Relaxed structures from a DFT study of an adlayer of TiCp on N/Ti-terminated TiN(100)

They can include metastable forms and reference structures, such as a clean host or a free molecule. Learned potentials proposed many of the starting structures, and made any amorphous part.

A slab (30 C, 30 H, 48 N and 54 Ti atoms), relaxed in rev-vdW-DF2 with the first 48 atoms held:
162
Lattice="10.7848 0 0 -4.148 9.9552 0 0 0 27.5" pbc="T T F"
N 0.01 0 6
Ti 2.084 0.415 6
N 4.158 0.83 6
Ti 6.232 1.244 6
N 8.306 1.659 6
Ti -0.405 2.074 6
N 1.669 2.489 6
Ti 3.743 2.904 6
N 5.817 3.318 6
Ti 7.891 3.733 6
N -0.82 4.148 6
Ti 1.254 4.563 6
N 3.328 4.978 6
Ti 5.402 5.392 6
N 7.476 5.807 6
Ti -1.234 6.222 6
N 0.84 6.637 6
Ti 2.914 7.052 6
N 4.988 7.466 6
Ti 7.062 7.881 6
N -1.649 8.296 6
Ti 0.425 8.711 6
N 2.499 9.126 6
Ti 4.573 9.54 6
Ti 0.01 0 8.115
N 2.084 0.415 8.115
Ti 4.158 0.83 8.115
N 6.232 1.244 8.115
Ti 8.306 1.659 8.115
N -0.405 2.074 8.115
Ti 1.669 2.489 8.115
N 3.743 2.904 8.115
Ti 5.817 3.318 8.115
N 7.891 3.733 8.115
Ti -0.82 4.148 8.115
N 1.254 4.563 8.115
Ti 3.328 4.978 8.115
N 5.402 5.392 8.115
Ti 7.476 5.807 8.115
N -1.234 6.222 8.115
Ti 0.84 6.637 8.115
N 2.914 7.052 8.115
Ti 4.988 7.466 8.115
N 7.062 7.881 8.115
Ti -1.649 8.296 8.115
N 0.425 8.711 8.115
Ti 2.499 9.126 8.115
N 4.573 9.54 8.115
N 0.011 0.003 10.233
Ti 2.093 0.429 10.206
N 4.15 0.835 10.215
Ti 6.203 1.242 10.189
N 8.303 1.656 10.208
N 5.812 3.317 10.242
Ti 7.914 3.74 10.212
N -0.806 4.158 10.196
Ti 5.378 5.389 10.22
N 7.482 5.809 10.234
N 4.979 7.457 10.241
Ti 7.063 7.871 10.204
Ti 0.43 8.694 10.211
N 2.494 9.114 10.241
Ti 4.566 9.521 10.176
Ti -0.399 2.107 10.28
N 1.669 2.498 10.26
Ti 3.722 2.918 10.311
Ti 1.273 4.58 10.305
N 3.326 4.978 10.281
Ti -1.2 6.218 10.301
N 0.845 6.639 10.289
Ti 2.896 7.032 10.32
N -1.654 8.291 10.258
Ti 8.257 1.604 12.191
Ti 5.882 3.308 12.237
Ti -0.822 4.175 12.23
Ti 7.427 5.802 12.232
Ti 6.633 9.931 12.208
Ti 4.169 0.786 12.252
N 6.246 1.234 12.341
Ti 1.626 2.413 12.325
N 7.894 3.713 12.344
Ti 5.043 7.497 12.27
Ti -1.678 8.325 12.265
N 0.408 8.729 12.279
Ti 2.499 9.169 12.251
N 4.581 9.553 12.26
N 2.059 0.399 12.36
N 3.751 2.89 12.433
N 1.266 4.579 12.409
Ti 3.371 5.002 12.406
N 5.439 5.383 12.366
N 2.93 7.1 12.444
N 7.061 7.892 12.369
N -0.456 2.078 12.484
N -1.261 6.208 12.464
Ti 0.82 6.742 12.48
H 0.169 9.579 14.011
H 4.111 5.789 14.263
H 5.955 8.556 14.333
H 7.957 0.307 14.445
Ti -1.011 2.75 14.416
H 7.615 3.249 14.424
Ti 1.197 4.448 14.437
Ti 3.74 2.771 14.477
Ti -1.378 5.814 14.485
Ti 3.126 7.298 14.536
C 4.179 0.495 14.666
C 3.432 5.045 14.912
H 7.092 5.814 14.931
H 0.172 0.774 14.977
H 6.275 1.207 15.018
C 5.068 8.469 14.959
C 3.954 9.372 15.056
H 2.013 0.321 15.156
C 5.243 1.164 15.341
H 5.513 4.344 15.298
C 2.976 0.759 15.381
C 7.9 3.741 15.376
H 1.611 2.921 15.644
Ti 0.612 6.951 15.632
C 4.485 4.34 15.677
C 7.482 5.101 15.684
C 0.015 1.392 15.873
C 2.398 5.529 15.953
C 0.561 2.736 16.073
H 2.358 6.725 16.141
C 4.994 7.601 16.087
H -2.403 7.485 16.224
C 3.212 9.041 16.224
H 5.65 6.766 16.294
C 3.307 1.534 16.513
C 4.71 1.762 16.49
C 7.879 3.025 16.613
C -1.412 7.3 16.642
H 2.348 9.57 16.61
H 8.122 1.971 16.74
C 3.893 7.978 16.869
H -0.678 9.393 16.963
C 10.32 0.897 17.1
C 4.182 4.48 17.077
H -1.285 5.051 17.091
C 7.238 5.165 17.068
C -0.883 6.056 17.15
C -0.548 8.336 17.127
H 5.294 2.311 17.219
C 2.993 5.094 17.244
H 5.684 9.892 17.25
H 2.617 1.885 17.276
C 0.38 2.977 17.483
C 7.516 3.905 17.634
H 6.969 6.052 17.639
H 3.581 7.48 17.783
H 4.806 4.115 17.889
C 0.257 6.37 17.929
C 0.461 7.765 17.92
H 0.716 3.867 17.998
C -0.225 1.878 18.087
H 2.549 5.282 18.215
H 1.249 8.308 18.439
H 0.823 5.652 18.503
H 7.494 3.671 18.699
H -0.508 1.804 19.136

A slab (30 C, 30 H, 48 N and 54 Ti atoms), relaxed in rev-vdW-DF2 with the first 48 atoms held:
162
Lattice="10.7848 0 0 -4.148 9.9552 0 0 0 27.5" pbc="T T F"
N 0.01 0 6
Ti 2.084 0.415 6
N 4.158 0.83 6
Ti 6.232 1.244 6
N 8.306 1.659 6
Ti -0.405 2.074 6
N 1.669 2.489 6
Ti 3.743 2.904 6
N 5.817 3.318 6
Ti 7.891 3.733 6
N -0.82 4.148 6
Ti 1.254 4.563 6
N 3.328 4.978 6
Ti 5.402 5.392 6
N 7.476 5.807 6
Ti -1.234 6.222 6
N 0.84 6.637 6
Ti 2.914 7.052 6
N 4.988 7.466 6
Ti 7.062 7.881 6
N -1.649 8.296 6
Ti 0.425 8.711 6
N 2.499 9.126 6
Ti 4.573 9.54 6
Ti 0.01 0 8.115
N 2.084 0.415 8.115
Ti 4.158 0.83 8.115
N 6.232 1.244 8.115
Ti 8.306 1.659 8.115
N -0.405 2.074 8.115
Ti 1.669 2.489 8.115
N 3.743 2.904 8.115
Ti 5.817 3.318 8.115
N 7.891 3.733 8.115
Ti -0.82 4.148 8.115
N 1.254 4.563 8.115
Ti 3.328 4.978 8.115
N 5.402 5.392 8.115
Ti 7.476 5.807 8.115
N -1.234 6.222 8.115
Ti 0.84 6.637 8.115
N 2.914 7.052 8.115
Ti 4.988 7.466 8.115
N 7.062 7.881 8.115
Ti -1.649 8.296 8.115
N 0.425 8.711 8.115
Ti 2.499 9.126 8.115
N 4.573 9.54 8.115
N 4.152 0.836 10.24
Ti 6.221 1.264 10.204
N 8.301 1.662 10.221
Ti -0.391 2.073 10.186
N 1.679 2.496 10.246
N 5.812 3.319 10.249
Ti 7.88 3.733 10.218
Ti 5.39 5.383 10.216
N 7.48 5.804 10.249
Ti -1.23 6.22 10.217
N 0.843 6.634 10.248
N 4.992 7.465 10.233
N -1.657 8.293 10.246
Ti 0.414 8.71 10.196
N 2.496 9.13 10.219
N -4.139 9.951 10.227
Ti 2.076 0.42 10.283
Ti 3.742 2.914 10.315
N -0.814 4.151 10.254
Ti 1.267 4.558 10.276
N 3.325 4.974 10.263
Ti 2.925 7.044 10.291
Ti 7.06 7.883 10.299
Ti 4.578 9.536 10.25
Ti 8.282 1.716 12.216
N -0.421 2.058 12.233
Ti 7.506 5.754 12.243
Ti 2.437 9.174 12.245
Ti -0.012 0.053 12.272
N 2.071 0.409 12.332
Ti 4.199 0.81 12.276
Ti 1.605 2.503 12.339
Ti 5.855 3.311 12.335
Ti -0.836 4.148 12.296
Ti 3.354 5.003 12.333
N 5.421 5.392 12.324
Ti 0.802 6.657 12.264
Ti 5.019 7.407 12.298
Ti -1.613 8.25 12.294
N 0.424 8.708 12.311
N 4.562 9.565 12.31
N 6.223 1.244 12.368
N 7.901 3.736 12.384
N 1.239 4.579 12.423
N -1.233 6.222 12.391
N 2.921 7.074 12.363
N 3.74 2.917 12.461
N 7.061 7.857 12.528
H -1.002 2.611 14.195
H 5.731 4.539 14.204
Ti 2.189 0.364 14.336
Ti 4.499 9.448 14.255
Ti 3.004 7.286 14.35
Ti 3.509 2.803 14.458
Ti 6.923 8.216 14.522
Ti 1.408 4.659 14.556
H 0.929 9.408 14.586
C -0.16 3.057 14.722
C 1.127 2.268 14.839
H -0.964 7.439 14.776
H 7.997 3.346 14.922
C 5.805 3.708 14.923
H 0.663 1.131 14.966
H 8.398 5.644 15.054
H 0.808 6.829 15.086
C -1.005 8.441 15.198
C -0.001 9.448 15.152
H 3.192 5.473 15.324
C 7.082 3.41 15.5
H 5.829 6.256 15.567
H 6.662 1.198 15.722
C -0.345 3.831 15.899
C 7.451 0.503 15.967
C 1.764 2.96 15.995
C 4.889 3.705 16.049
C 8.002 6.014 16.003
C 1.325 6.592 16.042
C 3.788 0.53 16.065
H 3.922 4.2 16.088
H -1.252 4.367 16.142
C -2.006 8.881 16.137
C 3.124 9.055 16.078
C 8.807 0.798 16.195
H 9.263 1.78 16.216
C 2.604 5.961 16.167
C 6.679 6.52 16.209
H 2.155 8.58 16.201
H 4.437 1.361 16.353
C 4.386 8.47 16.371
C 5.362 9.522 16.389
H 2.639 2.605 16.543
H -2.788 8.268 16.593
C 2.573 0.156 16.688
C 0.81 3.784 16.669
H 4.536 7.455 16.684
H 6.371 9.436 16.783
C 6.953 3.23 16.876
C 5.602 3.4 17.219
C -2.106 6.051 17.227
C 0.937 7.016 17.332
H 2.019 0.726 17.431
H -1.069 5.802 17.41
C 2.941 5.931 17.545
H 7.751 2.983 17.573
H 0.997 4.323 17.595
C 6.567 6.8 17.619
H 0.048 7.594 17.565
H 3.858 5.52 17.963
H 5.694 7.169 18.15
H 5.179 3.327 18.221
C 7.789 6.521 18.219
C 1.929 6.606 18.242
H -2.754 6.664 19.272
H 1.919 6.798 19.314

A slab (48 N and 48 Ti atoms), relaxed in rev-vdW-DF2 with the first 48 atoms held:
96
Lattice="10.7848 0 0 -4.148 9.9552 0 0 0 27.5" pbc="T T F"
N 0.01 0 6
Ti 2.084 0.415 6
N 4.158 0.83 6
Ti 6.232 1.244 6
N 8.306 1.659 6
Ti -0.405 2.074 6
N 1.669 2.489 6
Ti 3.743 2.904 6
N 5.817 3.318 6
Ti 7.891 3.733 6
N -0.82 4.148 6
Ti 1.254 4.563 6
N 3.328 4.978 6
Ti 5.402 5.392 6
N 7.476 5.807 6
Ti -1.234 6.222 6
N 0.84 6.637 6
Ti 2.914 7.052 6
N 4.988 7.466 6
Ti 7.062 7.881 6
N -1.649 8.296 6
Ti 0.425 8.711 6
N 2.499 9.126 6
Ti 4.573 9.54 6
Ti 0.01 0 8.115
N 2.084 0.415 8.115
Ti 4.158 0.83 8.115
N 6.232 1.244 8.115
Ti 8.306 1.659 8.115
N -0.405 2.074 8.115
Ti 1.669 2.489 8.115
N 3.743 2.904 8.115
Ti 5.817 3.318 8.115
N 7.891 3.733 8.115
Ti -0.82 4.148 8.115
N 1.254 4.563 8.115
Ti 3.328 4.978 8.115
N 5.402 5.392 8.115
Ti 7.476 5.807 8.115
N -1.234 6.222 8.115
Ti 0.84 6.637 8.115
N 2.914 7.052 8.115
Ti 4.988 7.466 8.115
N 7.062 7.881 8.115
Ti -1.649 8.296 8.115
N 0.425 8.711 8.115
Ti 2.499 9.126 8.115
N 4.573 9.54 8.115
N 0.01 0 10.244
Ti 2.083 0.415 10.223
N 4.158 0.83 10.243
Ti 6.232 1.245 10.222
N 8.306 1.659 10.244
Ti -0.405 2.074 10.225
N 1.669 2.489 10.243
Ti 3.742 2.903 10.222
N 5.817 3.318 10.243
Ti 7.892 3.733 10.223
N -0.82 4.148 10.243
Ti 1.254 4.562 10.223
N 3.328 4.977 10.243
Ti 5.403 5.392 10.222
N 7.476 5.807 10.243
Ti -1.235 6.221 10.222
N 0.839 6.636 10.243
Ti 2.914 7.052 10.221
N 4.988 7.467 10.243
Ti 7.061 7.882 10.222
N -1.649 8.296 10.243
Ti 0.424 8.711 10.222
N 2.499 9.126 10.243
Ti 4.573 9.541 10.223
Ti 4.158 0.829 12.237
Ti 8.305 1.659 12.238
Ti 1.669 2.489 12.238
Ti 5.816 3.318 12.237
Ti -0.82 4.149 12.238
Ti 3.328 4.978 12.237
Ti 7.476 5.808 12.237
Ti 0.84 6.637 12.237
Ti 4.987 7.466 12.237
Ti -1.649 8.296 12.237
Ti 2.499 9.126 12.237
Ti -4.138 9.954 12.238
N 2.084 0.414 12.389
N 6.232 1.244 12.388
N -0.406 2.074 12.389
N 3.743 2.904 12.389
N 7.891 3.733 12.389
N 1.254 4.563 12.389
N 5.402 5.392 12.388
N -1.235 6.222 12.388
N 2.913 7.051 12.388
N 7.061 7.881 12.388
N 0.425 8.711 12.388
N 4.572 9.54 12.388
